Relaxed structures: I4/mmm Na2HgO2(110) on F-43m CdTe(110)

2 cells of Na2HgO2(110) on 2 of CdTe(110), with [1-10] along [1-10]; the film is strained by −1.9% and −2.5% in the plane and +1.6% along its normal. The learned potential PET-MAD placed the film on the substrate, for up to three pairs of terminations. DFT then relaxed up to 6 Å on each side of the interface, with the rest of the substrate held and the rest of the film rigid, and the same atoms of each slab alone.

The interface (20 Cd, 16 Hg, 32 Na, 32 O and 20 Te atoms), relaxed in r2SCAN+rVV10:
120
Lattice="4.6152 0 0 0 13.0538 0 0 0 53.76" pbc="T T F"
Te 4.613 5.041 6.684
Te 4.613 11.568 6.684
Cd 2.304 3.733 7.491
Cd 2.304 10.26 7.491
Cd 4.614 6.459 9.104
Cd 4.614 12.986 9.104
Te 2.305 1.579 9.232
Te 2.305 8.106 9.232
Cd 2.308 3.264 11.495
Te 0 4.895 11.495
Cd 2.308 9.79 11.495
Te 0 11.422 11.495
Cd 0 0 13.802
Te 2.308 1.632 13.802
Cd 0 6.527 13.802
Te 2.308 8.159 13.802
Cd 2.308 3.264 16.11
Te 0 4.895 16.11
Cd 2.308 9.79 16.11
Te 0 11.422 16.11
Cd 0 0 18.418
Te 2.308 1.632 18.418
Cd 0 6.527 18.418
Te 2.308 8.159 18.418
Cd 2.308 3.264 20.725
Te 0 4.895 20.725
Cd 2.308 9.79 20.725
Te 0 11.422 20.725
Cd 0 0 23.033
Te 2.308 1.632 23.033
Cd 0 6.527 23.033
Te 2.308 8.159 23.033
Cd 2.308 3.269 25.309
Cd 2.317 9.796 25.31
Te 0.026 4.917 25.357
Te 4.599 11.445 25.359
Cd 3.787 0.076 27.453
Te 1.515 1.758 27.545
Cd 0.85 6.601 27.451
Te 3.122 8.283 27.542
O 1.013 6.312 29.714
O 3.63 12.84 29.715
Hg 3.543 1.8 30.053
Na 1.15 4.061 30.123
Na 3.363 5.98 30.07
Hg 1.101 8.327 30.052
Na 3.494 10.587 30.124
Na 1.28 12.505 30.065
O 3.471 3.753 30.314
O 1.173 10.28 30.314
O 3.425 6.475 32.401
O 1.222 13.002 32.4
Hg 1.19 1.922 32.483
Na 1.124 6.117 32.515
Hg 3.457 8.449 32.483
Na 3.523 12.644 32.515
O 1.161 3.884 32.589
Na 3.468 4.194 32.566
O 3.484 10.411 32.589
Na 1.177 10.722 32.565
Hg 3.477 1.933 34.932
O 3.475 3.896 34.935
Na 1.167 4.244 34.932
Na 3.479 6.151 34.931
O 1.171 6.499 34.93
Hg 1.169 8.46 34.932
O 1.168 10.423 34.935
Na 3.475 10.77 34.932
Na 1.171 12.678 34.931
O 3.478 13.026 34.93
Hg 1.169 1.933 37.339
O 1.168 3.896 37.342
Na 3.475 4.244 37.339
Na 1.171 6.151 37.338
O 3.478 6.499 37.337
Hg 3.477 8.46 37.339
O 3.475 10.423 37.342
Na 1.167 10.77 37.339
Na 3.479 12.678 37.338
O 1.171 13.026 37.337
Hg 3.477 1.933 39.746
O 3.475 3.896 39.749
Na 1.167 4.244 39.746
Na 3.479 6.151 39.745
O 1.171 6.499 39.744
Hg 1.169 8.46 39.746
O 1.168 10.423 39.749
Na 3.475 10.77 39.746
Na 1.171 12.678 39.745
O 3.478 13.026 39.744
Hg 1.169 1.933 42.153
O 1.168 3.896 42.156
Na 3.475 4.244 42.153
Na 1.171 6.151 42.153
O 3.478 6.499 42.151
Hg 3.477 8.46 42.153
O 3.475 10.423 42.156
Na 1.167 10.77 42.153
Na 3.479 12.678 42.153
O 1.171 13.026 42.151
Hg 3.479 1.934 44.566
O 3.475 3.905 44.562
Na 1.166 4.235 44.561
Na 3.479 6.161 44.561
O 1.171 6.49 44.554
Hg 1.172 8.461 44.566
O 1.167 10.432 44.562
Na 3.474 10.762 44.561
Na 1.172 12.688 44.561
O 3.478 13.017 44.554
Na 3.478 4.27 46.943
Na 1.173 6.124 46.937
Na 1.17 10.797 46.943
Na 3.481 12.651 46.937
O 1.169 3.895 47.007
O 3.48 6.5 47.002
O 3.477 10.422 47.007
O 1.172 13.027 47.002
Hg 1.176 1.934 47.081
Hg 3.483 8.461 47.081

The strained slab of I4/mmm Na2HgO2(110) alone (16 Hg, 32 Na and 32 O atoms), relaxed in r2SCAN+rVV10:
80
Lattice="4.6152 0 0 0 13.0538 0 0 0 30.24" pbc="T T F"
Hg 3.481 1.918 6.617
Hg 1.173 8.444 6.617
O 3.48 3.877 6.664
Na 1.172 4.256 6.717
Na 3.481 6.106 6.717
O 1.173 6.485 6.662
O 1.172 10.404 6.664
Na 3.48 10.783 6.717
Na 1.173 12.633 6.717
O 3.481 13.012 6.662
Hg 1.173 1.919 9.093
O 1.171 3.886 9.097
Na 3.479 4.216 9.101
Na 1.173 6.149 9.099
O 3.481 6.479 9.095
Hg 3.48 8.446 9.093
O 3.479 10.413 9.097
Na 1.171 10.743 9.101
Na 3.481 12.676 9.099
O 1.173 13.005 9.095
Hg 3.48 1.921 11.508
O 3.478 3.883 11.511
Na 1.17 4.231 11.509
Na 3.481 6.138 11.508
O 1.173 6.486 11.506
Hg 1.172 8.448 11.508
O 1.17 10.41 11.511
Na 3.477 10.758 11.509
Na 1.174 12.665 11.508
O 3.481 13.013 11.506
Hg 1.172 1.921 13.915
O 1.17 3.883 13.918
Na 3.477 4.231 13.916
Na 1.174 6.138 13.915
O 3.481 6.486 13.913
Hg 3.48 8.448 13.915
O 3.478 10.41 13.918
Na 1.17 10.758 13.916
Na 3.481 12.665 13.915
O 1.173 13.013 13.913
Hg 3.48 1.921 16.322
O 3.478 3.883 16.325
Na 1.17 4.231 16.323
Na 3.481 6.138 16.322
O 1.173 6.486 16.32
Hg 1.172 8.448 16.322
O 1.17 10.41 16.325
Na 3.477 10.758 16.323
Na 1.174 12.665 16.322
O 3.481 13.013 16.32
Hg 1.172 1.921 18.729
O 1.17 3.883 18.732
Na 3.477 4.231 18.73
Na 1.174 6.138 18.729
O 3.481 6.486 18.727
Hg 3.48 8.448 18.729
O 3.478 10.41 18.732
Na 1.17 10.758 18.73
Na 3.481 12.665 18.729
O 1.173 13.013 18.727
Hg 3.482 1.922 21.142
O 3.477 3.892 21.138
Na 1.169 4.222 21.138
Na 3.482 6.148 21.137
O 1.173 6.477 21.13
Hg 1.174 8.449 21.142
O 1.17 10.419 21.138
Na 3.477 10.749 21.138
Na 1.174 12.675 21.137
O 3.481 13.004 21.13
Na 3.48 4.258 23.519
Na 1.176 6.112 23.514
Na 1.173 10.785 23.519
Na 3.483 12.639 23.514
O 1.172 3.883 23.583
O 3.482 6.487 23.578
O 3.479 10.41 23.583
O 1.175 13.014 23.578
Hg 1.179 1.922 23.657
Hg 3.486 8.449 23.657
